Relaxed structures from a DFT study of these cases:
- tricarbonyl(trimethylenemethane)ruthenium adsorbed on a full inhibitor layer of C6H6 (bound by C6H6 → C6H6*; 2.5 per nm²) on bare Ru(0001)
- the reaction Ru(tmm)(CO)3 → C7H5O3Ru* + H* (by C-H scission; Ru(tmm)(CO)3 = tricarbonyl(trimethylenemethane)ruthenium) at a full inhibitor layer of C6H6 (bound by C6H6 → C6H6*; 2.5 per nm²) on bare Ru(0001)
- the reaction Ru(tmm)(CO)3 → Ru(tmm)(CO)2* + CO* (Ru(tmm)(CO)3 = tricarbonyl(trimethylenemethane)ruthenium) at a full inhibitor layer of C6H6 (bound by C6H6 → C6H6*; 2.5 per nm²) on bare Ru(0001)
- tricarbonyl(trimethylenemethane)ruthenium adsorbed on a full inhibitor layer of C6H6 (bound by C6H6 → C6H6*; 2.5 per nm²), less one molecule per cell, on bare Ru(0001)
- the reaction Ru(tmm)(CO)3 → Ru(tmm)(CO)2* + CO* (Ru(tmm)(CO)3 = tricarbonyl(trimethylenemethane)ruthenium) at a full inhibitor layer of C6H6 (bound by C6H6 → C6H6*; 2.5 per nm²), less one molecule per cell, on bare Ru(0001)

They can include metastable forms and reference structures, such as a clean host or a free molecule. Learned potentials proposed many of the starting structures, and made any amorphous part.

A slab (C31H30O3Ru101), relaxed in r2SCAN+rVV10 with the first 50 atoms held:
165
Lattice="13.485 0 0 -6.7425 11.6784 0 0 0 27.5" pbc="T T F"
Ru 0 1.557 6
Ru 2.697 1.557 6
Ru 5.394 1.557 6
Ru 8.091 1.557 6
Ru 10.788 1.557 6
Ru -1.349 3.893 6
Ru 1.348 3.893 6
Ru 4.045 3.893 6
Ru 6.742 3.893 6
Ru 9.439 3.893 6
Ru -2.697 6.229 6
Ru 0 6.229 6
Ru 2.697 6.229 6
Ru 5.394 6.229 6
Ru 8.091 6.229 6
Ru -4.046 8.564 6
Ru -1.349 8.564 6
Ru 1.348 8.564 6
Ru 4.045 8.564 6
Ru 6.742 8.564 6
Ru -5.394 10.9 6
Ru -2.697 10.9 6
Ru 0 10.9 6
Ru 2.697 10.9 6
Ru 5.394 10.9 6
Ru 1.348 0.779 8.126
Ru 4.045 0.779 8.126
Ru 6.742 0.779 8.126
Ru 9.439 0.779 8.126
Ru 12.136 0.779 8.126
Ru 0 3.114 8.126
Ru 2.697 3.114 8.126
Ru 5.394 3.114 8.126
Ru 8.091 3.114 8.126
Ru 10.788 3.114 8.126
Ru -1.349 5.45 8.126
Ru 1.348 5.45 8.126
Ru 4.045 5.45 8.126
Ru 6.742 5.45 8.126
Ru 9.439 5.45 8.126
Ru -2.697 7.786 8.126
Ru 0 7.786 8.126
Ru 2.697 7.786 8.126
Ru 5.394 7.786 8.126
Ru 8.091 7.786 8.126
Ru -4.046 10.121 8.126
Ru -1.349 10.121 8.126
Ru 1.348 10.121 8.126
Ru 4.045 10.121 8.126
Ru 6.742 10.121 8.126
Ru 5.39 1.546 10.244
Ru -0.003 1.556 10.249
Ru 2.705 1.552 10.226
Ru 10.787 1.568 10.228
Ru -1.352 3.887 10.24
Ru 1.352 3.897 10.244
Ru 9.451 3.893 10.242
Ru 0.012 6.222 10.234
Ru 5.387 6.237 10.243
Ru -4.042 8.56 10.245
Ru -1.358 8.556 10.234
Ru 1.347 8.578 10.236
Ru 4.053 8.565 10.24
Ru 6.734 8.559 10.227
Ru -5.394 10.903 10.249
Ru -2.7 10.905 10.241
Ru 2.693 10.898 10.245
Ru 5.399 10.898 10.248
Ru 8.097 1.573 10.261
Ru 4.058 3.881 10.263
Ru 6.743 3.892 10.27
Ru -2.709 6.236 10.253
Ru 2.698 6.213 10.254
Ru 8.074 6.225 10.262
Ru 0.014 10.907 10.254
Ru 1.33 0.749 12.266
Ru 6.785 0.77 12.274
Ru 9.443 0.8 12.279
Ru 12.175 0.774 12.266
Ru 0.031 3.061 12.335
Ru 2.719 3.094 12.279
Ru 1.324 5.401 12.341
Ru 4.023 5.42 12.275
Ru -1.378 5.494 12.339
Ru 9.427 5.486 12.273
Ru 2.673 7.736 12.337
Ru -2.727 7.83 12.342
Ru 0.001 7.784 12.255
Ru 8.071 7.776 12.279
Ru -4.103 10.124 12.336
Ru -1.291 10.122 12.336
Ru 1.409 10.122 12.345
Ru 4.081 10.173 12.338
Ru 6.73 10.152 12.266
Ru 4.016 0.744 12.369
Ru 5.405 3.06 12.401
Ru 8.136 3.143 12.4
Ru 10.839 3.106 12.368
Ru 6.697 5.47 12.4
Ru 5.377 7.828 12.365
C -1.938 3.479 14.431
C -1.879 4.942 14.448
C 0.646 4.992 14.419
C 3.406 7.567 14.448
C 4.706 8.242 14.43
C -2.733 8.62 14.419
C 2.11 9.732 14.42
C -1.51 10.829 14.447
C -2.746 11.613 14.43
C 6.251 2.544 14.485
C -0.635 2.817 14.465
C 7.683 2.791 14.514
C 0.592 3.533 14.456
C 5.326 3.627 14.516
C 8.159 4.134 14.483
C 5.827 4.991 14.485
C 7.228 5.251 14.512
C -0.651 5.661 14.454
C 2.173 8.274 14.458
C -3.969 9.398 14.456
C -1.503 9.406 14.453
C 4.633 9.701 14.465
C 3.402 10.411 14.46
C -3.973 10.819 14.467
H -0.61 1.774 14.775
H 1.493 3.007 14.763
H -2.756 5.483 14.791
H 3.373 6.535 14.785
H -0.678 6.688 14.805
H 1.295 7.739 14.807
H -4.874 8.882 14.765
H -0.6 8.915 14.803
H 5.526 10.241 14.775
H -4.886 11.32 14.78
H -0.602 11.317 14.788
H 3.41 11.452 14.771
H 5.91 1.587 14.853
H 8.323 2.016 14.925
H 4.335 3.46 14.925
H 9.158 4.317 14.854
H 5.17 5.764 14.856
H 7.579 6.192 14.925
H 3.983 0.836 15.044
H 10.774 3.015 15.045
H 1.447 5.453 14.999
H -2.735 7.696 15.001
H 5.492 7.802 15.045
H 1.309 10.198 14.996
O 10.976 1.045 16.768
O 2.175 1.66 16.762
O 7.103 8.986 16.773
C 11.945 0.647 17.23
C 1.341 1.028 17.226
C 6.971 10.025 17.234
Ru 0.011 0.011 18.152
C -0.171 1.398 19.901
C 5.649 10.847 19.909
C -5.444 11.163 19.907
H 2.169 0.118 20.015
H 12.33 1.836 20.011
H 0.666 2.076 20.009
H 5.762 9.777 20.024
H -5.276 10.099 20.022
H 4.644 11.234 20.019
C 0.012 0.018 20.23

A slab (C31H30O3Ru101), relaxed in r2SCAN+rVV10 with the first 50 atoms held:
165
Lattice="13.485 0 0 -6.7425 11.6784 0 0 0 27.5" pbc="T T F"
Ru 0 1.557 6
Ru 2.697 1.557 6
Ru 5.394 1.557 6
Ru 8.091 1.557 6
Ru 10.788 1.557 6
Ru -1.349 3.893 6
Ru 1.348 3.893 6
Ru 4.045 3.893 6
Ru 6.742 3.893 6
Ru 9.439 3.893 6
Ru -2.697 6.229 6
Ru 0 6.229 6
Ru 2.697 6.229 6
Ru 5.394 6.229 6
Ru 8.091 6.229 6
Ru -4.046 8.564 6
Ru -1.349 8.564 6
Ru 1.348 8.564 6
Ru 4.045 8.564 6
Ru 6.742 8.564 6
Ru -5.394 10.9 6
Ru -2.697 10.9 6
Ru 0 10.9 6
Ru 2.697 10.9 6
Ru 5.394 10.9 6
Ru 1.348 0.779 8.126
Ru 4.045 0.779 8.126
Ru 6.742 0.779 8.126
Ru 9.439 0.779 8.126
Ru 12.136 0.779 8.126
Ru 0 3.114 8.126
Ru 2.697 3.114 8.126
Ru 5.394 3.114 8.126
Ru 8.091 3.114 8.126
Ru 10.788 3.114 8.126
Ru -1.349 5.45 8.126
Ru 1.348 5.45 8.126
Ru 4.045 5.45 8.126
Ru 6.742 5.45 8.126
Ru 9.439 5.45 8.126
Ru -2.697 7.786 8.126
Ru 0 7.786 8.126
Ru 2.697 7.786 8.126
Ru 5.394 7.786 8.126
Ru 8.091 7.786 8.126
Ru -4.046 10.121 8.126
Ru -1.349 10.121 8.126
Ru 1.348 10.121 8.126
Ru 4.045 10.121 8.126
Ru 6.742 10.121 8.126
Ru 5.391 1.546 10.245
Ru 2.703 1.552 10.225
Ru 10.788 1.566 10.226
Ru -1.35 3.889 10.238
Ru 1.35 3.898 10.246
Ru 9.452 3.894 10.243
Ru 0.012 6.223 10.235
Ru 5.386 6.237 10.244
Ru -4.041 8.561 10.245
Ru -1.358 8.556 10.235
Ru 1.345 8.579 10.237
Ru 4.05 8.567 10.238
Ru 6.735 8.561 10.225
Ru -5.395 10.903 10.249
Ru -2.699 10.903 10.238
Ru 2.694 10.896 10.25
Ru -0.002 1.556 10.251
Ru 8.097 1.571 10.261
Ru 4.057 3.882 10.264
Ru 6.743 3.892 10.261
Ru -2.709 6.237 10.252
Ru 2.697 6.213 10.253
Ru 8.074 6.225 10.264
Ru 0.015 10.906 10.255
Ru 5.398 10.899 10.251
Ru 1.331 0.748 12.269
Ru 6.785 0.769 12.277
Ru 9.443 0.8 12.279
Ru 12.174 0.777 12.269
Ru 0.032 3.061 12.337
Ru 2.717 3.096 12.278
Ru 1.323 5.398 12.346
Ru 4.02 5.42 12.278
Ru -1.379 5.499 12.338
Ru 9.428 5.488 12.276
Ru 2.67 7.735 12.338
Ru -2.729 7.832 12.345
Ru 0.001 7.785 12.256
Ru 8.072 7.776 12.279
Ru -4.104 10.124 12.331
Ru -1.288 10.122 12.339
Ru 4.082 10.177 12.345
Ru 6.729 10.151 12.269
Ru 4.022 0.742 12.362
Ru 5.404 3.058 12.388
Ru 8.136 3.144 12.388
Ru 10.835 3.114 12.361
Ru 6.695 5.469 12.385
Ru 5.372 7.818 12.356
Ru 1.414 10.126 12.353
C -1.995 3.51 14.427
C -1.899 4.971 14.448
C 0.627 4.957 14.421
C 3.387 7.538 14.447
C 4.711 8.165 14.426
C -2.759 8.643 14.422
C 2.175 9.751 14.428
C -2.717 11.638 14.425
C 6.313 2.514 14.471
C -0.712 2.817 14.456
C 7.73 2.829 14.507
C 0.536 3.498 14.464
C 5.336 3.549 14.509
C 8.136 4.193 14.472
C 5.771 4.932 14.472
C 7.156 5.263 14.505
C -0.654 5.658 14.455
C 2.183 8.293 14.463
C -3.981 9.446 14.454
C -1.517 9.408 14.46
C 4.693 9.622 14.461
C 3.493 10.384 14.478
C -1.497 10.829 14.451
C -3.957 10.867 14.452
H 6.019 1.536 14.823
H -0.721 1.777 14.766
H 1.419 2.949 14.786
H 9.13 4.429 14.826
H -2.761 5.535 14.791
H 5.071 5.676 14.825
H 3.315 6.509 14.787
H -0.656 6.685 14.806
H 1.286 7.791 14.81
H -0.624 8.903 14.815
H -4.898 8.951 14.762
H 5.616 10.114 14.76
H -0.581 11.296 14.801
H -4.86 11.383 14.763
H 3.545 11.419 14.812
H 8.405 2.084 14.914
H 4.353 3.336 14.914
H 7.461 6.218 14.917
H 4.026 0.86 15.043
H 10.707 3.062 15.041
H 1.435 5.402 15.003
H -2.78 7.722 15.006
H 5.485 7.694 15.032
H 1.386 10.244 14.999
H 6.448 11.595 15.931
H 1.039 1.081 16.422
C 0.282 0.37 16.73
O 7.31 7.969 16.796
C 7.482 8.963 17.341
H 4.936 10.671 17.644
O -2.782 10.922 17.706
C -3.893 10.787 17.937
C 13.162 0.53 18.016
Ru -5.77 10.601 18.287
C 5.542 11.15 18.405
H 1.326 1.722 18.766
C 0.563 1.002 19.033
H 5.14 11.146 19.41
C -5.609 9.796 20.015
H 0.212 1.036 20.057
O 7.946 9.345 21.064

A slab (C31H30O3Ru101), relaxed in r2SCAN+rVV10 with the first 50 atoms held:
165
Lattice="13.485 0 0 -6.7425 11.6784 0 0 0 27.5" pbc="T T F"
Ru 0 1.557 6
Ru 2.697 1.557 6
Ru 5.394 1.557 6
Ru 8.091 1.557 6
Ru 10.788 1.557 6
Ru -1.349 3.893 6
Ru 1.348 3.893 6
Ru 4.045 3.893 6
Ru 6.742 3.893 6
Ru 9.439 3.893 6
Ru -2.697 6.229 6
Ru 0 6.229 6
Ru 2.697 6.229 6
Ru 5.394 6.229 6
Ru 8.091 6.229 6
Ru -4.046 8.564 6
Ru -1.349 8.564 6
Ru 1.348 8.564 6
Ru 4.045 8.564 6
Ru 6.742 8.564 6
Ru -5.394 10.9 6
Ru -2.697 10.9 6
Ru 0 10.9 6
Ru 2.697 10.9 6
Ru 5.394 10.9 6
Ru 1.348 0.779 8.126
Ru 4.045 0.779 8.126
Ru 6.742 0.779 8.126
Ru 9.439 0.779 8.126
Ru 12.136 0.779 8.126
Ru 0 3.114 8.126
Ru 2.697 3.114 8.126
Ru 5.394 3.114 8.126
Ru 8.091 3.114 8.126
Ru 10.788 3.114 8.126
Ru -1.349 5.45 8.126
Ru 1.348 5.45 8.126
Ru 4.045 5.45 8.126
Ru 6.742 5.45 8.126
Ru 9.439 5.45 8.126
Ru -2.697 7.786 8.126
Ru 0 7.786 8.126
Ru 2.697 7.786 8.126
Ru 5.394 7.786 8.126
Ru 8.091 7.786 8.126
Ru -4.046 10.121 8.126
Ru -1.349 10.121 8.126
Ru 1.348 10.121 8.126
Ru 4.045 10.121 8.126
Ru 6.742 10.121 8.126
Ru 0.006 1.571 10.233
Ru 2.687 1.554 10.239
Ru 5.39 1.556 10.239
Ru 8.089 1.554 10.246
Ru 10.789 1.561 10.22
Ru -1.359 3.884 10.237
Ru 1.355 3.889 10.217
Ru -0.002 6.24 10.222
Ru 2.71 6.23 10.249
Ru 5.406 6.227 10.249
Ru -4.047 8.572 10.233
Ru -1.35 8.572 10.232
Ru 4.044 8.557 10.232
Ru 6.741 8.558 10.248
Ru 2.697 10.888 10.248
Ru 5.406 10.882 10.242
Ru 4.053 3.888 10.254
Ru 6.746 3.899 10.254
Ru 9.456 3.885 10.281
Ru -2.705 6.223 10.257
Ru 8.092 6.227 10.251
Ru 1.351 8.569 10.253
Ru -5.396 10.914 10.289
Ru -2.711 10.893 10.26
Ru -0.001 10.9 10.252
Ru 1.363 5.422 12.249
Ru 6.718 0.749 12.283
Ru 12.144 0.743 12.312
Ru 4.059 0.776 12.327
Ru 9.424 0.76 12.299
Ru 8.101 3.083 12.341
Ru 0.028 3.17 12.303
Ru 2.673 3.168 12.348
Ru 4.006 5.416 12.28
Ru -1.326 5.488 12.31
Ru 9.453 5.451 12.283
Ru -2.679 7.766 12.342
Ru -0.009 7.786 12.256
Ru 5.394 7.778 12.33
Ru 8.101 7.781 12.339
Ru -1.324 10.147 12.312
Ru 1.313 10.107 12.293
Ru 6.733 10.162 12.294
Ru 1.255 0.821 12.445
Ru 5.379 3.123 12.368
Ru 6.755 5.423 12.405
Ru 2.637 7.763 12.368
Ru -4.05 10.142 12.361
Ru 4.066 10.1 12.353
Ru 10.834 3.127 12.49
C 2.672 1.605 13.696
C 10.837 1.415 13.882
C -1.244 4.034 13.924
O 9.792 0.992 14.428
C 7.212 2.22 14.399
C 3.923 7.095 14.394
C -3.564 7.236 14.423
C 5.062 7.984 14.446
C 2.344 8.967 14.394
C -2.586 9.497 14.381
Ru -0.918 2.157 14.511
C 5.797 2.491 14.462
C 8.154 3.286 14.494
C 5.335 3.832 14.501
C 7.673 4.64 14.496
C 6.285 4.934 14.527
O -1.287 5.152 14.478
C 2.577 7.563 14.505
C 8.577 7.797 14.46
C -2.414 8.073 14.467
C -5.032 9.226 14.481
C 4.786 9.403 14.472
C 3.458 9.886 14.473
C -3.891 10.079 14.515
H 4.072 6.048 14.643
H -1.729 10.128 14.646
H 7.552 1.222 14.664
H -3.407 6.205 14.728
H 1.359 9.347 14.668
H 5.139 1.703 14.801
H 1.8 6.887 14.849
H -1.469 7.67 14.814
H 7.507 9.654 14.795
H 5.556 10.08 14.825
O 2.913 1.531 14.886
H 9.142 3.095 14.887
H 4.329 3.994 14.874
H 8.357 5.384 14.869
H 3.264 10.876 14.851
H -3.982 11.081 14.913
H 5.986 5.84 15.031
H 7.809 7.225 14.965
H 5.951 7.655 14.967
H 1.452 2.658 15.987
H 0.613 0.335 16.061
C 0.434 2.999 16.113
C -0.393 0.73 16.153
H 0.265 4.062 16.239
H 12.299 0.024 16.377
C 11.583 2.575 16.45
H 10.757 1.901 16.644
C -0.563 2.091 16.562
H -2.089 3.632 16.601
H 1.281 11.077 16.56
H 6.224 1.077 16.82
C 0.286 10.764 16.862
C 6.017 0.03 17.004
H 0.817 8.687 17.027
C 0.026 9.422 17.124
C -2.002 11.311 17.391
H 3.95 0.369 17.48
C -1.247 9.027 17.524
H -1.449 7.982 17.729
C -2.261 9.97 17.651
H -3.255 9.658 17.949

A slab (C31H30O3Ru101), relaxed in r2SCAN+rVV10 with the first 50 atoms held:
165
Lattice="13.485 0 0 -6.7425 11.6784 0 0 0 27.5" pbc="T T F"
Ru 0 1.557 6
Ru 2.697 1.557 6
Ru 5.394 1.557 6
Ru 8.091 1.557 6
Ru 10.788 1.557 6
Ru -1.349 3.893 6
Ru 1.348 3.893 6
Ru 4.045 3.893 6
Ru 6.742 3.893 6
Ru 9.439 3.893 6
Ru -2.697 6.229 6
Ru 0 6.229 6
Ru 2.697 6.229 6
Ru 5.394 6.229 6
Ru 8.091 6.229 6
Ru -4.046 8.564 6
Ru -1.349 8.564 6
Ru 1.348 8.564 6
Ru 4.045 8.564 6
Ru 6.742 8.564 6
Ru -5.394 10.9 6
Ru -2.697 10.9 6
Ru 0 10.9 6
Ru 2.697 10.9 6
Ru 5.394 10.9 6
Ru 1.348 0.779 8.126
Ru 4.045 0.779 8.126
Ru 6.742 0.779 8.126
Ru 9.439 0.779 8.126
Ru 12.136 0.779 8.126
Ru 0 3.114 8.126
Ru 2.697 3.114 8.126
Ru 5.394 3.114 8.126
Ru 8.091 3.114 8.126
Ru 10.788 3.114 8.126
Ru -1.349 5.45 8.126
Ru 1.348 5.45 8.126
Ru 4.045 5.45 8.126
Ru 6.742 5.45 8.126
Ru 9.439 5.45 8.126
Ru -2.697 7.786 8.126
Ru 0 7.786 8.126
Ru 2.697 7.786 8.126
Ru 5.394 7.786 8.126
Ru 8.091 7.786 8.126
Ru -4.046 10.121 8.126
Ru -1.349 10.121 8.126
Ru 1.348 10.121 8.126
Ru 4.045 10.121 8.126
Ru 6.742 10.121 8.126
Ru 5.391 1.54 10.226
Ru 2.688 1.552 10.233
Ru 8.074 1.578 10.229
Ru 10.79 1.568 10.25
Ru -1.353 3.894 10.217
Ru 4.05 3.909 10.24
Ru 6.732 3.9 10.222
Ru 0.003 6.217 10.246
Ru -4.048 8.57 10.248
Ru -1.345 8.561 10.22
Ru 1.355 8.565 10.241
Ru 4.043 8.568 10.227
Ru 6.738 8.564 10.24
Ru -2.691 10.896 10.239
Ru 0.006 10.889 10.245
Ru -0.007 1.565 10.252
Ru 1.344 3.896 10.254
Ru 9.418 3.9 10.262
Ru -2.705 6.23 10.254
Ru 2.717 6.21 10.271
Ru 5.394 6.232 10.254
Ru 8.089 6.238 10.266
Ru -5.379 10.895 10.263
Ru 2.69 10.903 10.256
Ru 5.403 10.91 10.255
Ru 1.328 0.772 12.262
Ru 4.04 0.786 12.276
Ru 6.771 0.818 12.343
Ru 9.417 0.818 12.287
Ru 12.169 0.789 12.298
Ru 2.695 3.075 12.297
Ru 5.394 3.06 12.279
Ru 10.787 3.123 12.333
Ru 1.32 5.45 12.289
Ru -1.343 5.465 12.321
Ru 9.429 5.451 12.29
Ru 2.672 7.728 12.345
Ru -2.701 7.788 12.325
Ru 0 7.782 12.258
Ru 5.368 7.803 12.337
Ru 8.076 7.81 12.294
Ru 4.074 10.188 12.332
Ru 6.733 10.175 12.276
Ru 0.037 3.094 12.379
Ru 8.055 3.118 12.418
Ru 4.063 5.441 12.393
Ru 6.792 5.518 12.442
Ru -1.344 10.113 12.394
Ru 1.446 10.054 12.365
Ru -4.085 10.164 12.43
H 0.108 10.92 13.226
C 4.18 3.886 13.752
C 7.888 1.651 13.876
H 8.882 1.122 14.151
C 7.415 5.64 14.336
C -1.101 2.348 14.403
O 3.21 3.423 14.415
C -2.344 4.489 14.446
C 0.133 4.472 14.378
C 4.863 8.023 14.431
C -3.091 8.114 14.434
C -4.329 8.885 14.352
C 4.88 9.474 14.418
C -3.108 10.993 14.399
C 0.144 3.044 14.513
C 11.125 3.054 14.459
C -1.11 5.221 14.45
C 3.544 7.407 14.476
C 2.349 8.174 14.504
C -1.859 8.847 14.486
C 2.371 9.63 14.451
C -4.345 10.3 14.546
C -1.842 10.278 14.496
C 3.69 10.253 14.479
H 3.629 0.382 14.637
Ru 6.26 3.968 14.605
H 1.062 4.991 14.639
H 8.235 8.347 14.589
H 12.379 1.285 14.669
H 5.804 9.964 14.728
H 10.241 5.009 14.768
H 3.485 6.377 14.816
H -0.968 8.339 14.843
H 5.38 1.267 14.899
H 1.036 2.544 14.868
H 10.283 2.54 14.902
H -1.088 6.198 14.919
H -3.149 7.151 14.927
H 1.442 7.694 14.862
H -5.24 10.809 14.885
H 3.766 11.264 14.863
H 5.652 7.53 14.991
H 1.585 10.152 14.998
H -1.025 10.775 15.006
C 7.317 2.168 15.143
O 8.083 6.263 15.107
C 5.966 1.935 15.51
H 8.868 3.641 15.61
C 7.899 3.254 15.881
C 5.434 4.755 16.083
H 5.662 2.067 16.542
H 7.642 3.359 16.93
O 4.922 5.27 16.979
H 0.761 0.186 17.137
H -5.234 9.5 17.2
C 7.203 9.743 17.338
C 6.783 11.07 17.299
H 11.855 0.735 17.465
C 5.44 11.379 17.488
H 6.606 7.692 17.574
C 6.281 8.726 17.556
C 4.937 9.035 17.741
C 4.518 10.36 17.71
H 4.219 8.239 17.899
H 3.47 10.6 17.852

A slab (C25H24O3Ru101), relaxed in r2SCAN+rVV10 with the first 50 atoms held:
153
Lattice="13.485 0 0 -6.7425 11.6784 0 0 0 25" pbc="T T F"
Ru 0 1.557 6
Ru 2.697 1.557 6
Ru 5.394 1.557 6
Ru 8.091 1.557 6
Ru 10.788 1.557 6
Ru -1.349 3.893 6
Ru 1.348 3.893 6
Ru 4.045 3.893 6
Ru 6.742 3.893 6
Ru 9.439 3.893 6
Ru -2.697 6.229 6
Ru 0 6.229 6
Ru 2.697 6.229 6
Ru 5.394 6.229 6
Ru 8.091 6.229 6
Ru -4.046 8.564 6
Ru -1.349 8.564 6
Ru 1.348 8.564 6
Ru 4.045 8.564 6
Ru 6.742 8.564 6
Ru -5.394 10.9 6
Ru -2.697 10.9 6
Ru 0 10.9 6
Ru 2.697 10.9 6
Ru 5.394 10.9 6
Ru 1.348 0.779 8.126
Ru 4.045 0.779 8.126
Ru 6.742 0.779 8.126
Ru 9.439 0.779 8.126
Ru 12.136 0.779 8.126
Ru 0 3.114 8.126
Ru 2.697 3.114 8.126
Ru 5.394 3.114 8.126
Ru 8.091 3.114 8.126
Ru 10.788 3.114 8.126
Ru -1.349 5.45 8.126
Ru 1.348 5.45 8.126
Ru 4.045 5.45 8.126
Ru 6.742 5.45 8.126
Ru 9.439 5.45 8.126
Ru -2.697 7.786 8.126
Ru 0 7.786 8.126
Ru 2.697 7.786 8.126
Ru 5.394 7.786 8.126
Ru 8.091 7.786 8.126
Ru -4.046 10.121 8.126
Ru -1.349 10.121 8.126
Ru 1.348 10.121 8.126
Ru 4.045 10.121 8.126
Ru 6.742 10.121 8.126
Ru 5.389 1.545 10.244
Ru 2.695 1.552 10.235
Ru 10.791 1.552 10.246
Ru -1.343 3.895 10.22
Ru 6.747 3.885 10.201
Ru 9.446 3.906 10.238
Ru -2.702 6.239 10.242
Ru -4.043 8.557 10.25
Ru -1.357 8.553 10.229
Ru 4.046 8.567 10.225
Ru 6.737 8.563 10.248
Ru -2.703 10.902 10.236
Ru -0.01 1.567 10.268
Ru 8.086 1.568 10.253
Ru 1.341 3.897 10.267
Ru 4.045 3.9 10.25
Ru 0.005 6.222 10.251
Ru 2.702 6.222 10.257
Ru 5.392 6.215 10.261
Ru 8.071 6.221 10.269
Ru 1.346 8.572 10.255
Ru -5.405 10.909 10.258
Ru 0.01 10.915 10.252
Ru 2.694 10.897 10.265
Ru 5.393 10.898 10.266
Ru 4.035 0.721 12.347
Ru 1.32 0.756 12.281
Ru 9.431 0.786 12.318
Ru 12.161 0.778 12.299
Ru 2.711 3.108 12.3
Ru 5.345 3.095 12.345
Ru 10.795 3.119 12.297
Ru 8.111 3.157 12.319
Ru 1.354 5.437 12.305
Ru 4.021 5.442 12.295
Ru -1.369 5.483 12.349
Ru 9.447 5.482 12.284
Ru -2.705 7.836 12.343
Ru -0.012 7.783 12.268
Ru 2.663 7.766 12.337
Ru 5.403 7.782 12.335
Ru 8.096 7.767 12.286
Ru -4.115 10.119 12.332
Ru -1.289 10.129 12.334
Ru 1.364 10.103 12.296
Ru 6.731 10.154 12.296
Ru 6.72 0.793 12.366
Ru 0.037 3.105 12.373
Ru 4.05 10.165 12.357
Ru 6.752 5.422 12.453
C 7.878 1.8 13.812
C 4.69 3.344 14.167
C 7.476 5.518 14.249
O 8.731 1.094 14.426
C -1.22 2.496 14.407
C 11.057 3.283 14.425
C 0.165 4.53 14.394
C -2.304 4.724 14.434
C 3.95 7.271 14.439
C -2.748 8.65 14.416
C 2.715 9.417 14.391
C 5.181 9.417 14.421
C -2.71 11.631 14.419
C 0.074 3.101 14.514
C -1.023 5.355 14.481
C 2.7 7.974 14.481
C 5.207 7.975 14.469
C -3.975 9.443 14.459
C -1.502 9.412 14.459
C 3.951 10.147 14.497
C -1.483 10.836 14.461
C -3.952 10.865 14.455
Ru 6.698 3.495 14.62
H 12.181 1.439 14.674
O 3.625 3.346 14.743
H 1.125 4.983 14.666
H 3.955 6.223 14.738
H 6.096 9.945 14.701
H 1.804 9.958 14.664
H 10.165 2.836 14.84
H 10.314 5.299 14.752
H -4.875 8.936 14.802
H -0.61 8.893 14.808
H -0.582 11.331 14.812
H -4.848 11.388 14.784
H 0.92 2.54 14.896
H -0.929 6.35 14.902
H 1.831 7.484 14.905
H 6.061 7.492 14.926
H 3.928 11.158 14.883
H 4.033 0.88 14.986
O 8.035 6.253 15.015
H -2.775 7.719 14.984
H 6.875 1.237 16.319
C 6.237 2.112 16.304
C 8.157 3.536 16.335
H 5.175 1.948 16.445
H 8.795 2.661 16.355
C 5.944 4.488 16.479
H 8.626 4.502 16.474
H 4.875 4.365 16.61
H 6.348 5.482 16.623
C 6.793 3.365 16.699
